Relaxed crystal structures

Ta2RhAl3 (P63/mmc), relaxed in r2SCAN:
{"group": "P6_3/mmc", "cell": {"a": 5.148, "c": 7.953}, "sites": [["Ta", "4f", "1/3", "2/3", 0.0705], ["Rh", "2a", 0, 0, 0], ["Al", "6h", 0.8304, 0.6608, 0.25]]}
